Relaxed point defects in TiSnNi (F-43m)

Each is one defect in a periodic cell, named by the atoms that it adds and removes. Nearby atoms may have rearranged, and its site needn't be the most stable one. Unless it was free, the lattice is the bulk crystal's, which may come from another functional.

One Ti vacancy (Ni16Sn16Ti15, charge -2), relaxed in r2SCAN:
47
Lattice="-5.9052 5.9052 -5.9052 5.9052 5.9052 -5.9052 -5.9052 -5.9052 -5.9052" pbc="T T T"
Ti -5.941 2.963 -14.766
Ti -2.966 5.947 -14.766
Ni -7.381 1.461 -13.265
Ni -4.439 4.441 -13.296
Ni -1.463 7.385 -13.267
Ti -5.898 0.003 -11.809
Sn -2.843 0.006 -11.81
Ti -2.942 2.935 -11.833
Sn -0.008 2.853 -11.815
Sn -5.901 2.953 -11.81
Sn -2.948 5.896 -11.812
Ti -0.002 5.902 -11.809
Ni -7.38 -1.455 -10.349
Ni -4.425 1.461 -10.349
Ni -10.251 1.553 -10.258
Ni -1.461 4.42 -10.343
Ni -4.438 7.368 -10.343
Ni 1.459 7.387 -10.346
Ni -1.553 10.252 -10.256
Sn -0.001 0 -8.967
Sn -5.904 0.003 -8.857
Ti -2.942 -0.045 -8.868
Sn -2.923 2.924 -8.897
Ti 0.041 2.947 -8.863
Sn -0.001 5.906 -8.856
Sn -2.991 -2.99 -8.818
Ti -5.913 -2.95 -8.846
Ti -5.91 2.958 -8.847
Sn 2.99 2.992 -8.818
Sn -5.901 5.905 -8.846
Ti -2.953 5.911 -8.846
Ti 2.954 5.916 -8.845
Ni -4.446 -1.48 -7.362
Ni -1.469 1.471 -7.394
Ni -4.387 4.396 -7.44
Ni 1.481 4.449 -7.361
Ti -2.968 -2.957 -5.881
Sn -2.958 0.01 -5.911
Ti -0.002 0.002 -5.925
Sn -5.893 3.03 -5.912
Ti -2.963 2.971 -5.909
Sn -0.005 2.957 -5.907
Ti 2.965 2.966 -5.882
Sn -3.032 5.9 -5.909
Ni -1.469 -1.457 -4.436
Sn -2.985 2.985 -2.994
Ni -1.528 1.526 -1.555

One Ti vacancy (Ni16Sn16Ti15, charge -1, atomic moments summing to 2.4 μB), relaxed in r2SCAN:
47
Lattice="-5.9052 5.9052 -5.9052 5.9052 5.9052 -5.9052 -5.9052 -5.9052 -5.9052" pbc="T T T"
Ti -5.916 2.959 -14.765
Ti -2.961 5.915 -14.767
Ni -4.436 4.439 -13.292
Ti -5.905 0.002 -11.811
Sn -5.905 2.954 -11.812
Ti -2.944 2.953 -11.818
Sn -2.952 5.908 -11.811
Ni -10.285 1.522 -10.292
Ni -4.427 1.466 -10.348
Ni -1.469 4.427 -10.344
Ti -5.916 -2.952 -8.853
Sn -5.905 0.001 -8.859
Ti -2.944 -0.006 -8.861
Sn 0 0.002 -8.92
Sn -2.925 2.928 -8.885
Ti -5.893 2.957 -8.854
Ti 0.013 2.95 -8.861
Ti -2.96 5.899 -8.852
Sn 0.001 5.907 -8.859
Sn -8.831 2.975 -8.838
Ni -4.435 -1.479 -7.375
Ni -7.375 1.482 -7.375
Ni -1.469 1.469 -7.386
Ni -4.383 4.383 -7.43
Ni 1.478 4.442 -7.373
Ni -1.477 7.371 -7.373
Sn -5.905 -3.008 -5.906
Ti -2.961 -2.958 -5.898
Ti -5.905 0 -5.907
Sn -2.952 0.001 -5.905
Ti 0 0.002 -5.909
Sn -5.904 3.006 -5.906
Ti -2.961 2.958 -5.913
Sn 0 2.954 -5.907
Ti 2.962 2.963 -5.899
Sn -3.025 5.903 -5.911
Sn 3.024 5.907 -5.91
Ni -1.469 -1.468 -4.426
Ni -4.435 1.481 -4.438
Ni 1.471 1.471 -4.426
Ni -1.478 4.441 -4.443
Ni 4.383 4.386 -4.387
Sn -2.979 2.978 -2.978
Ti -2.944 0.009 -2.945
Sn 0.001 0.001 -2.905
Sn 2.927 2.932 -2.932
Ni -1.521 1.523 -1.523

One Ti vacancy (Ni16Sn16Ti15, charge -3, atomic moments summing to 0.8 μB), relaxed in r2SCAN:
47
Lattice="-5.9052 5.9052 -5.9052 5.9052 5.9052 -5.9052 -5.9052 -5.9052 -5.9052" pbc="T T T"
Ti -5.94 2.965 -14.771
Ni -7.382 1.458 -13.263
Ni -4.442 4.446 -13.295
Ni -1.46 7.386 -13.265
Ti -5.902 0.001 -11.81
Sn -2.842 0.005 -11.813
Ti -2.939 2.935 -11.845
Sn -5.902 2.953 -11.81
Sn -2.95 5.902 -11.812
Ni -7.381 -1.453 -10.354
Ni -4.425 1.457 -10.354
Ni -1.458 4.424 -10.351
Ni -10.249 1.559 -10.253
Ni -4.444 7.363 -10.337
Ni -1.559 10.249 -10.251
Sn 0 0 -8.965
Ti -8.869 0.044 -8.871
Sn -5.904 0.002 -8.858
Ti -2.941 -0.044 -8.872
Sn -2.913 2.913 -8.906
Ti 0.037 2.944 -8.868
Sn -0.001 5.907 -8.856
Ti -5.925 -2.958 -8.845
Sn -2.996 -2.996 -8.813
Ti -5.889 2.963 -8.845
Sn 2.995 2.998 -8.813
Sn -5.903 5.904 -8.8
Ti -2.959 5.886 -8.843
Ti 2.959 5.932 -8.842
Ni -4.361 4.365 -7.46
Ni -4.446 -1.478 -7.36
Ni -1.464 1.463 -7.391
Ni 1.479 4.45 -7.359
Sn -5.909 -3.054 -5.909
Ti -2.968 -2.964 -5.873
Ti -5.906 0 -5.905
Sn -2.956 0.006 -5.908
Ti -0.001 0.002 -5.914
Sn -5.899 3.049 -5.911
Ti -2.964 2.974 -5.933
Sn -0.003 2.955 -5.906
Ti 2.965 2.969 -5.873
Sn -3.049 5.902 -5.907
Ni -1.463 -1.455 -4.431
Ni -4.448 1.482 -4.447
Sn -2.992 2.995 -3.002
Ni -1.547 1.547 -1.562

One Sn vacancy (Ni16Sn15Ti16, charge -2, atomic moments summing to 1.5 μB), loosely relaxed in r2SCAN:
47
Lattice="-5.9052 5.9052 -5.9052 5.9052 5.9052 -5.9052 -5.9052 -5.9052 -5.9052" pbc="T T T"
Ni -7.373 4.435 -16.244
Ni -4.436 4.43 -13.283
Ti -2.945 8.853 -11.951
Sn -8.851 0.005 -11.809
Sn -5.908 2.938 -11.809
Ti -2.954 2.954 -11.817
Ti -5.914 5.893 -11.802
Sn -2.955 5.91 -11.818
Ni -4.425 1.469 -10.344
Ni 1.467 1.485 -10.341
Ni -7.381 4.42 -10.331
Ni -1.482 4.432 -10.341
Sn -8.857 -2.941 -8.861
Sn -5.902 -0.002 -8.87
Ti -2.95 -0.004 -8.862
Sn 0.005 0.004 -8.85
Ti -8.847 0.14 -8.858
Sn -2.954 2.95 -8.859
Ti 0.06 2.954 -8.861
Ti 2.944 5.81 -8.86
Ti -2.955 5.906 -8.862
Sn -0.003 5.905 -8.875
Sn -2.953 8.856 -8.875
Ti 0 8.86 -8.859
Ti -5.972 2.939 -8.849
Sn -5.909 5.899 -8.847
Ni -7.379 -4.426 -7.382
Ni -4.428 -1.477 -7.391
Ni -7.359 1.471 -7.381
Ni -1.479 1.468 -7.378
Ni -4.426 4.434 -7.379
Ni 1.466 4.43 -7.397
Ni -1.474 7.378 -7.391
Ti -5.9 -5.897 -5.901
Sn -5.908 -2.94 -5.909
Ti -5.904 0.002 -5.913
Sn -2.962 -0.005 -5.903
Sn 0.004 2.942 -5.912
Sn -5.902 2.961 -5.906
Ti -2.951 2.954 -5.907
Ti 0.007 5.896 -5.92
Sn 2.959 5.898 -5.915
Ti -2.958 -2.955 -5.814
Ni -4.431 1.48 -4.434
Ni 1.467 1.467 -4.434
Ni -1.469 4.429 -4.439
Ti -0.001 2.952 -2.958

One Sn vacancy (Ni16Sn15Ti16, charge -4), relaxed in r2SCAN:
47
Lattice="-5.9052 5.9052 -5.9052 5.9052 5.9052 -5.9052 -5.9052 -5.9052 -5.9052" pbc="T T T"
Ni -7.381 1.477 -13.285
Ni -4.428 4.436 -13.29
Ni -1.461 7.359 -13.27
Ti -5.924 0.017 -11.796
Sn -2.963 0.005 -11.81
Sn -5.903 2.962 -11.815
Ti -2.952 2.953 -11.818
Ti -5.886 5.924 -11.832
Sn -2.942 5.901 -11.809
Ni -10.348 1.454 -10.36
Ni -4.441 1.477 -10.337
Ni -1.464 4.428 -10.336
Sn -5.904 0 -8.852
Ti -2.952 -0.002 -8.86
Sn -0.001 -0.001 -8.87
Ti -8.856 0.184 -8.862
Ti -6.097 2.95 -8.863
Sn -2.952 2.952 -8.863
Ti 0.192 2.955 -8.862
Ti -2.953 5.906 -8.86
Sn -0.002 5.905 -8.852
Ti 0 8.858 -8.862
Ni -4.427 -1.477 -7.38
Ni -1.464 1.48 -7.389
Ni -4.441 4.425 -7.389
Ni 1.462 4.45 -7.365
Ti 2.952 2.952 -6.095
Sn -5.907 -2.961 -5.909
Ti -5.885 -0.018 -5.891
Sn -2.941 0.007 -5.914
Sn -5.905 2.944 -5.91
Ti -2.952 2.953 -5.911
Sn 0 2.962 -5.91
Sn -2.963 5.9 -5.914
Ti -2.951 -2.952 -5.726
Ni -1.462 -1.456 -4.456
Ni -4.432 1.47 -4.434
Ni 1.473 1.474 -4.44
Ni -1.475 4.435 -4.434
Ni 4.431 4.431 -4.441
Ti -2.955 -0.184 -2.958
Sn 0 -0.001 -2.965
Sn -2.953 2.953 -2.957
Ti 0 2.952 -2.957
Sn 2.953 2.952 -2.959
Ni -1.475 1.469 -1.48
Ti -0.02 -0.018 -0.021

One Sn vacancy (Ni16Sn15Ti16, charge -3, atomic moments summing to 0.8 μB), loosely relaxed in r2SCAN:
47
Lattice="-5.9052 5.9052 -5.9052 5.9052 5.9052 -5.9052 -5.9052 -5.9052 -5.9052" pbc="T T T"
Ni -4.426 4.43 -13.289
Ti -2.938 8.839 -11.993
Sn -8.857 0.009 -11.809
Ti -2.955 2.948 -11.821
Sn -5.905 2.957 -11.813
Ti -5.891 5.918 -11.819
Sn -2.947 5.9 -11.805
Ni -4.437 1.465 -10.349
Ni 1.459 1.47 -10.333
Ni -1.479 4.425 -10.334
Ni -1.466 10.339 -10.343
Sn -8.855 -2.947 -8.862
Sn -5.899 -0.002 -8.862
Ti -2.954 -0.003 -8.865
Sn 0.001 0 -8.852
Ti -6.075 2.95 -8.86
Sn -2.982 2.951 -8.863
Ti 0.065 2.951 -8.866
Sn -5.899 5.907 -8.859
Ti -2.954 5.905 -8.855
Sn 0.001 5.905 -8.873
Sn -2.949 8.857 -8.862
Ti -0.004 8.858 -8.86
Ti -8.843 0.133 -8.846
Ni -4.427 -1.478 -7.38
Ni -7.364 1.449 -7.371
Ni -1.478 1.481 -7.391
Ni -4.437 4.435 -7.378
Ni 1.466 4.43 -7.4
Ni -1.467 7.376 -7.382
Sn -5.904 -2.95 -5.908
Ti -5.89 -0.013 -5.903
Sn -2.947 0.006 -5.919
Sn -5.903 2.948 -5.909
Sn 0.006 2.948 -5.913
Ti -2.953 2.958 -5.909
Ti 0.002 5.903 -5.917
Sn 2.955 5.893 -5.916
Ti 5.903 5.902 -5.906
Ti -2.944 -2.937 -5.721
Ni -1.462 -1.447 -4.445
Ni -4.426 1.478 -4.435
Ni 1.475 1.474 -4.439
Ni -1.469 4.429 -4.44
Ti -2.94 -0.109 -2.976
Ti 0.005 2.953 -2.957
Ni -1.473 1.477 -1.477

Ti in place of one Ni atom (Ni15Sn16Ti17, charge -3, atomic moments summing to 0.9 μB), loosely relaxed in r2SCAN:
48
Lattice="-5.9052 5.9052 -5.9052 5.9052 5.9052 -5.9052 -5.9052 -5.9052 -5.9052" pbc="T T T"
Ti -2.966 5.9 -14.761
Sn -5.971 5.836 -14.686
Ni -4.436 4.388 -13.246
Sn -2.939 0.013 -11.799
Sn -5.916 2.937 -11.796
Ti -2.959 2.965 -11.819
Ti -5.904 5.899 -11.794
Sn -2.962 5.92 -11.815
Ti -10.375 1.432 -10.383
Ni -4.426 1.479 -10.334
Ni -1.51 4.469 -10.345
Ni -1.511 10.295 -10.322
Sn -5.917 0.016 -8.875
Sn -2.931 2.937 -8.875
Ti 0.021 2.945 -8.864
Ti -5.894 2.962 -8.85
Ti -2.951 5.9 -8.872
Sn 0.013 5.898 -8.871
Ti 2.954 5.917 -8.85
Sn -2.961 8.845 -8.854
Ti 0.004 8.84 -8.852
Ti -2.958 -0.005 -8.848
Sn -8.801 3 -8.814
Ni -4.435 -1.433 -7.426
Ni -7.35 1.484 -7.353
Ni -4.407 4.385 -7.428
Ni -1.44 7.371 -7.419
Ni -1.51 1.468 -7.344
Ni 1.492 4.463 -7.349
Sn -5.971 -2.873 -5.976
Sn -2.878 5.847 -5.966
Ti -2.964 -2.947 -5.916
Ti -5.905 0.019 -5.914
Sn -2.961 -0.003 -5.892
Ti -2.951 2.942 -5.913
Sn 0.013 2.941 -5.913
Sn -5.896 2.953 -5.897
Ti 2.954 2.962 -5.896
Ti -5.904 5.877 -5.934
Ti 0.016 5.894 -5.919
Ni -1.444 -1.445 -4.424
Ni -4.427 1.477 -4.429
Ni 1.477 1.479 -4.43
Ni -1.44 4.395 -4.443
Sn 0.009 0.01 -2.953
Sn -2.961 2.96 -2.968
Ti 0.003 2.962 -2.973
Ni -1.511 1.491 -1.518

Ni in place of one Ti atom (Ni17Sn16Ti15, charge -2, atomic moments summing to 1.8 μB), relaxed in r2SCAN:
48
Lattice="-5.9052 5.9052 -5.9052 5.9052 5.9052 -5.9052 -5.9052 -5.9052 -5.9052" pbc="T T T"
Sn -5.906 5.901 -14.856
Ni -4.448 4.443 -13.298
Ti -2.954 2.949 -11.851
Ti -8.859 2.948 -11.779
Sn -5.907 2.949 -11.813
Ti -5.906 5.902 -11.815
Sn -2.954 5.902 -11.814
Ti -2.953 8.856 -11.779
Ni -4.424 1.453 -10.358
Ni -1.459 4.419 -10.357
Ni -10.261 1.54 -10.27
Ni -7.364 4.444 -10.332
Ni -4.45 7.359 -10.332
Ti -8.859 0.031 -8.862
Sn -5.907 -0.003 -8.862
Ti -2.954 -0.039 -8.861
Ti -5.871 2.947 -8.862
Sn -2.912 2.908 -8.903
Ti 0.032 2.951 -8.859
Ti -2.953 5.865 -8.861
Sn -0.001 5.902 -8.861
Ti -0.035 8.853 -8.859
Sn -8.818 2.989 -8.821
Sn -5.906 5.901 -8.776
Sn -2.995 8.813 -8.821
Ni -4.354 4.354 -7.456
Ni 4.353 7.447 -7.456
Ni -4.449 -1.487 -7.367
Ni -7.363 1.479 -7.367
Ni -1.458 1.454 -7.393
Ni 1.481 4.445 -7.367
Ni -1.483 7.358 -7.366
Sn -5.906 -3.043 -5.908
Ti -5.906 -0.004 -5.909
Sn -2.954 -0.004 -5.908
Ti -2.953 2.949 -5.946
Sn -0.001 2.95 -5.908
Sn -5.907 3.037 -5.908
Sn -3.038 5.902 -5.909
Ti -0.001 5.902 -5.909
Sn 3.036 5.902 -5.908
Ni -4.449 1.479 -4.452
Ni -1.483 4.444 -4.452
Ni 4.353 4.356 -4.364
Ti -2.954 0.033 -2.955
Sn -2.995 2.989 -2.997
Ti -0.035 2.951 -2.957
Ni 0.001 0.005 -0.016

Ni in place of one Ti atom (Ni17Sn16Ti15, charge -1, atomic moments summing to 1 μB), loosely relaxed in r2SCAN:
48
Lattice="-5.9052 5.9052 -5.9052 5.9052 5.9052 -5.9052 -5.9052 -5.9052 -5.9052" pbc="T T T"
Ti -5.937 2.948 -14.756
Sn -5.906 5.901 -14.844
Ti -2.953 5.941 -14.762
Sn -2.924 8.884 -14.733
Ni -7.385 1.461 -13.27
Ni -4.438 4.438 -13.3
Ni -1.466 7.385 -13.269
Ti -2.957 2.941 -11.845
Sn -5.903 2.95 -11.812
Sn -2.952 5.896 -11.812
Ti -0.003 5.9 -11.811
Ni -10.276 1.526 -10.284
Ni -4.427 1.459 -10.348
Ni -1.464 4.413 -10.348
Ni -4.442 7.363 -10.335
Ni 1.46 7.387 -10.349
Ni -1.533 10.272 -10.284
Ti -5.918 -2.944 -8.864
Sn -5.906 -0.002 -8.858
Ti -2.956 -0.047 -8.862
Ti -5.9 2.94 -8.865
Sn -2.929 2.922 -8.894
Ti 0.035 2.95 -8.854
Ti -2.94 5.891 -8.862
Sn -0.002 5.902 -8.858
Ti 2.939 5.918 -8.86
Sn -5.902 5.898 -8.835
Sn -2.984 8.825 -8.828
Ni -4.443 -1.486 -7.366
Ni -1.47 1.462 -7.398
Ni -4.393 4.396 -7.432
Ni 1.477 4.438 -7.367
Sn -5.913 -3.03 -5.913
Ti -2.954 -2.954 -5.88
Sn -2.958 0.002 -5.91
Ti -0.003 -0.002 -5.918
Sn -5.895 3.012 -5.916
Ti -2.947 2.955 -5.928
Sn -0.006 2.95 -5.908
Ti 2.948 2.951 -5.881
Ni -5.907 5.902 -5.929
Sn -3.009 5.892 -5.913
Ti 0.001 5.903 -5.905
Sn 3.018 5.909 -5.911
Ni -1.469 -1.462 -4.429
Ni -1.479 4.443 -4.442
Sn -2.979 2.976 -2.989
Ni -1.517 1.507 -1.538

Ni in place of one Sn atom (Ni17Sn15Ti16, charge -2, atomic moments summing to 1.8 μB), loosely relaxed in r2SCAN:
48
Lattice="-5.9052 5.9052 -5.9052 5.9052 5.9052 -5.9052 -5.9052 -5.9052 -5.9052" pbc="T T T"
Ti -2.963 6.051 -14.757
Ni -4.438 4.431 -13.28
Sn -2.961 0.005 -11.812
Sn -5.907 2.949 -11.812
Ti -2.953 2.952 -11.812
Ti -5.901 5.907 -11.813
Sn -2.949 5.903 -11.812
Ni -4.438 1.476 -10.338
Ni 1.484 1.498 -10.315
Ni -7.393 4.41 -10.321
Ni -1.473 4.432 -10.34
Sn -5.907 0 -8.864
Ti -2.953 -0.001 -8.864
Sn -0.005 -0.006 -8.861
Ni -8.865 2.939 -8.903
Ti 0.114 2.945 -8.855
Sn -2.956 2.953 -8.859
Ti -2.954 5.908 -8.862
Sn 0.001 5.905 -8.863
Ti -0.001 8.858 -8.861
Ti -6.039 2.967 -8.847
Ni -7.373 -4.432 -7.375
Ni -4.434 -1.468 -7.384
Ni -7.39 1.488 -7.407
Ni -1.474 1.472 -7.38
Ni -4.434 4.434 -7.38
Ni 1.48 4.415 -7.406
Ni -1.472 7.373 -7.384
Ti 2.959 2.96 -6.077
Sn -5.906 -2.949 -5.909
Ti -5.902 0 -5.909
Sn -2.952 0.003 -5.908
Sn -5.904 2.95 -5.907
Ti -2.954 2.953 -5.905
Sn 0.001 2.954 -5.91
Sn -2.955 5.904 -5.908
Ti -0.005 5.907 -5.909
Ti 5.899 5.903 -5.91
Ti -2.955 -2.951 -5.768
Ni -4.434 1.469 -4.437
Ni 1.474 1.474 -4.446
Ni -1.47 4.432 -4.442
Ni 4.432 4.435 -4.444
Sn 0.005 0.007 -2.959
Sn -2.952 2.951 -2.953
Ti 0.001 2.954 -2.957
Sn 2.953 2.954 -2.964
Ti -2.938 -0.155 -2.941

Ni in place of one Sn atom (Ni17Sn15Ti16, charge -1, atomic moments summing to 1 μB), loosely relaxed in r2SCAN:
48
Lattice="-5.9052 5.9052 -5.9052 5.9052 5.9052 -5.9052 -5.9052 -5.9052 -5.9052" pbc="T T T"
Ti -2.946 6.001 -14.754
Ni -4.433 4.43 -13.286
Ti -2.947 8.856 -11.936
Sn -8.849 0.006 -11.809
Sn -5.905 2.948 -11.814
Ti -2.954 2.95 -11.814
Ti -5.905 5.902 -11.81
Sn -2.955 5.905 -11.813
Ni -4.435 1.47 -10.345
Ni 1.504 1.52 -10.294
Ni -7.406 4.4 -10.315
Ni -1.481 4.433 -10.34
Sn -5.906 0.001 -8.867
Ti -2.954 0.001 -8.864
Ni -8.849 2.947 -8.873
Ti -6.025 2.957 -8.858
Sn -2.97 2.954 -8.86
Ti 0.054 2.959 -8.856
Ti -2.955 5.908 -8.859
Sn 0 5.904 -8.868
Ti 0.001 8.858 -8.863
Sn 0 0.002 -8.85
Ni -4.433 -1.47 -7.384
Ni -7.407 1.5 -7.417
Ni -1.48 1.475 -7.383
Ni -4.436 4.439 -7.376
Ni 1.493 4.39 -7.425
Ni -1.469 7.376 -7.387
Ti -5.897 -5.895 -5.899
Sn -5.906 -2.94 -5.907
Ti -5.906 0.005 -5.913
Sn -2.954 0.003 -5.91
Sn 0.001 2.947 -5.911
Sn -5.906 2.953 -5.91
Ti -2.956 2.956 -5.907
Ti 0.005 5.899 -5.916
Sn 2.951 5.9 -5.915
Ti -2.946 -2.939 -5.808
Ni -4.433 1.471 -4.437
Ni 1.473 1.473 -4.439
Ni -1.468 4.427 -4.439
Ni 4.439 4.439 -4.439
Ti -2.947 -0.125 -2.959
Sn 0 0.001 -2.956
Sn -2.95 2.945 -2.955
Ti 0.001 2.952 -2.957
Sn 2.955 2.955 -2.963
Ni -1.467 1.471 -1.471

One interstitial Ti atom (Ni36Sn36Ti37, charge +4), relaxed in r2SCAN:
109
Lattice="0 -5.9052 11.8105 11.8105 0 5.9052 -5.9052 11.8105 0" pbc="T T T"
Sn -2.951 5.911 0.024
Ni 1.472 1.485 1.475
Ni -1.466 4.432 1.478
Sn -0.001 0.005 2.934
Ti 0.008 2.956 2.909
Sn 2.959 2.955 2.948
Ti 2.96 0.005 2.951
Sn 5.903 0.003 2.952
Ti -2.952 5.912 2.96
Sn -0.008 5.915 2.97
Ti 2.949 5.911 2.951
Sn -2.951 8.859 2.971
Ti -0.004 8.865 2.964
Ni 1.481 -1.475 4.43
Ni 4.433 1.487 4.43
Ni 1.503 4.458 4.406
Ni -1.474 7.39 4.445
Ni 4.425 7.387 4.424
Ni 1.473 10.339 4.426
Ni -1.473 1.479 4.489
Ti 0.088 -0.079 5.824
Sn 0.077 3.04 5.829
Sn 2.977 0.013 5.908
Ti 5.918 0.005 5.901
Sn 8.862 0 5.884
Ti 8.866 2.948 5.9
Ti 3.001 2.956 5.904
Sn 5.923 2.952 5.907
Sn -2.952 5.928 5.915
Sn 2.959 5.915 5.91
Ti 5.903 5.908 5.909
Ti 0.005 5.959 5.909
Ti -2.946 8.865 5.914
Sn 0.001 8.883 5.91
Ti 2.949 8.862 5.901
Sn 5.897 8.856 5.911
Ni 4.432 -1.461 7.388
Ti -1.476 1.477 7.38
Ni 1.418 1.478 7.379
Ni 7.398 1.476 7.377
Ni -1.479 4.377 7.385
Ni 4.433 4.426 7.376
Ni -4.431 7.384 7.393
Ni 1.472 7.388 7.378
Ni 7.385 7.389 7.387
Ni 4.425 10.34 7.379
Ti 8.865 -0.003 8.808
Sn 8.868 2.952 8.84
Sn 2.957 8.853 8.85
Ti 0.003 -3 8.858
Sn 2.957 -2.937 8.856
Ti 5.904 -2.949 8.854
Sn 0.076 -0.076 8.937
Ti 3 0.003 8.859
Sn 5.923 0.009 8.851
Sn -3.036 3.034 8.936
Ti 0.073 3.033 8.936
Sn 2.972 2.952 8.854
Ti 5.912 2.954 8.852
Sn -0.006 5.93 8.855
Ti 2.955 5.909 8.855
Sn 5.902 5.91 8.854
Ti -2.956 5.952 8.866
Ti 5.904 8.855 8.856
Ni 7.358 -1.502 10.308
Ni -1.481 1.477 10.277
Ni 4.429 1.467 10.333
Ni 1.473 4.432 10.336
Ni 7.379 4.434 10.331
Ni -1.485 7.387 10.331
Ni 4.424 7.378 10.338
Ni 1.498 -1.496 10.358
Ni -4.457 4.454 10.361
Sn 8.781 -0.078 11.731
Ti 8.78 3.037 11.735
Sn -0.003 -2.956 11.799
Ti 2.955 -2.955 11.814
Sn 5.898 -2.957 11.811
Ti 8.854 -3.005 11.804
Sn 2.939 0.005 11.816
Ti 5.86 -0.006 11.809
Ti 2.946 2.948 11.816
Sn 5.885 2.944 11.812
Sn -0.013 2.953 11.833
Sn -2.954 5.913 11.818
Ti -0.005 5.909 11.817
Sn 2.953 5.891 11.813
Ti 5.899 5.9 11.811
Sn 5.901 8.84 11.815
Ti -0.002 0 11.858
Ti -2.957 2.955 11.858
Ni 7.381 -4.432 13.28
Ni 4.426 -1.471 13.28
Ni 10.335 -1.416 13.286
Ni 1.462 1.474 13.289
Ni 7.438 1.475 13.286
Ni -1.487 4.43 13.291
Ni 4.422 4.415 13.288
Ti 5.904 -2.958 14.76
Sn 8.861 -2.972 14.752
Ti 8.776 -0.081 14.846
Sn 5.884 0.003 14.76
Ti 5.854 2.949 14.767
Sn 2.929 2.95 14.764
Ti 2.948 5.896 14.759
Sn 5.896 5.89 14.756
Ni 10.339 -4.429 16.227
Ni 7.382 -1.479 16.241
Ti 11.806 -5.903 17.713

One interstitial Ni atom (Ni37Sn36Ti36, charge +2, atomic moments summing to 1.9 μB), relaxed in r2SCAN:
109
Lattice="0 -5.9052 11.8105 11.8105 0 5.9052 -5.9052 11.8105 0" pbc="T T T"
Sn -2.95 5.909 0.002
Ni 1.473 1.479 1.481
Ni -1.474 4.431 1.477
Ti 0.009 2.961 2.934
Sn 2.959 2.954 2.948
Sn -0.003 0.004 2.953
Ti 2.956 -0.001 2.954
Sn 5.904 0.001 2.952
Ti -2.953 5.907 2.952
Sn -0.002 5.912 2.955
Sn -2.951 8.856 2.957
Ti -0.001 8.859 2.953
Ni 1.48 -1.479 4.427
Ni 4.428 1.478 4.43
Ni 1.497 4.451 4.409
Ni -1.477 7.381 4.435
Ni 4.431 7.386 4.424
Ni 1.474 10.337 4.427
Ni -1.476 1.478 4.47
Ti 0.039 -0.039 5.868
Sn 2.953 0.006 5.908
Ti 5.906 0.001 5.904
Sn 8.857 0.001 5.898
Ti 11.805 0.004 5.911
Ti 8.86 2.95 5.907
Sn 0.05 3.005 5.857
Ti 2.977 2.962 5.896
Sn 5.91 2.951 5.907
Sn -2.952 5.906 5.909
Ti 0.008 5.928 5.898
Sn 2.958 5.913 5.905
Ti 5.905 5.905 5.906
Ti -2.949 8.856 5.907
Sn -0.001 8.867 5.904
Ti 2.95 8.86 5.903
Sn 5.898 8.858 5.912
Ni 4.425 -1.472 7.381
Ni -1.471 1.477 7.383
Ni 1.434 1.477 7.381
Ni 7.387 1.476 7.383
Ni -1.477 4.388 7.382
Ni 4.427 4.427 7.38
Ni -4.43 7.381 7.385
Ni 1.47 7.38 7.378
Ni 7.383 7.383 7.381
Ni 4.425 10.34 7.384
Ti 8.851 -0.009 8.837
Ti 0.008 -2.974 8.866
Sn 2.956 -2.952 8.857
Sn 0.05 -0.048 8.908
Ti 2.975 -0.008 8.865
Sn 5.907 0.002 8.851
Sn -3.004 3.002 8.906
Ti 0.041 2.991 8.898
Sn 2.954 2.951 8.855
Ti 5.905 2.952 8.855
Sn 8.861 2.952 8.857
Ti -2.961 5.924 8.867
Sn -0.004 5.905 8.855
Ti 2.954 5.906 8.858
Sn 5.902 5.908 8.856
Ti -0.004 8.852 8.852
Sn 2.952 8.852 8.852
Ti 5.905 8.856 8.858
Ni 7.362 -1.497 10.314
Ni -1.478 1.477 10.293
Ni 4.429 1.474 10.333
Ni 1.48 4.432 10.339
Ni 7.377 4.433 10.33
Ni -1.48 7.377 10.331
Ni 4.427 7.383 10.337
Ni 1.495 -1.494 10.353
Ni -4.451 4.449 10.355
Sn -0.001 -2.955 11.811
Ti 2.958 -2.957 11.815
Sn 5.901 -2.959 11.809
Ti 8.852 -2.975 11.803
Sn 11.808 -2.954 11.814
Ti 0.008 -0.007 11.833
Sn 2.952 0.002 11.814
Ti 5.887 -0.011 11.801
Sn 8.809 -0.05 11.761
Sn 5.903 2.949 11.811
Ti -2.962 2.96 11.833
Sn -0.006 2.952 11.812
Ti 2.955 2.951 11.813
Ti 8.819 2.989 11.772
Sn -2.954 5.91 11.817
Ti 0.002 5.904 11.814
Sn 2.954 5.901 11.813
Ti 5.903 5.905 11.81
Ni 7.384 -4.428 13.285
Ni 4.434 -1.473 13.284
Ni 10.335 -1.436 13.287
Ni 1.472 1.478 13.283
Ni 7.421 1.476 13.285
Ni -1.479 4.428 13.286
Ni 4.43 4.424 13.287
Ti 5.907 -2.956 14.763
Sn 8.86 -2.953 14.759
Ti 2.959 0.006 14.759
Sn 5.905 0.003 14.76
Ti 8.82 -0.039 14.8
Sn 2.944 2.954 14.763
Ti 5.884 2.959 14.77
Ti 2.952 5.904 14.762
Sn 5.898 5.904 14.762
Ni 10.334 -4.425 16.236
Ni 7.379 -1.48 16.243
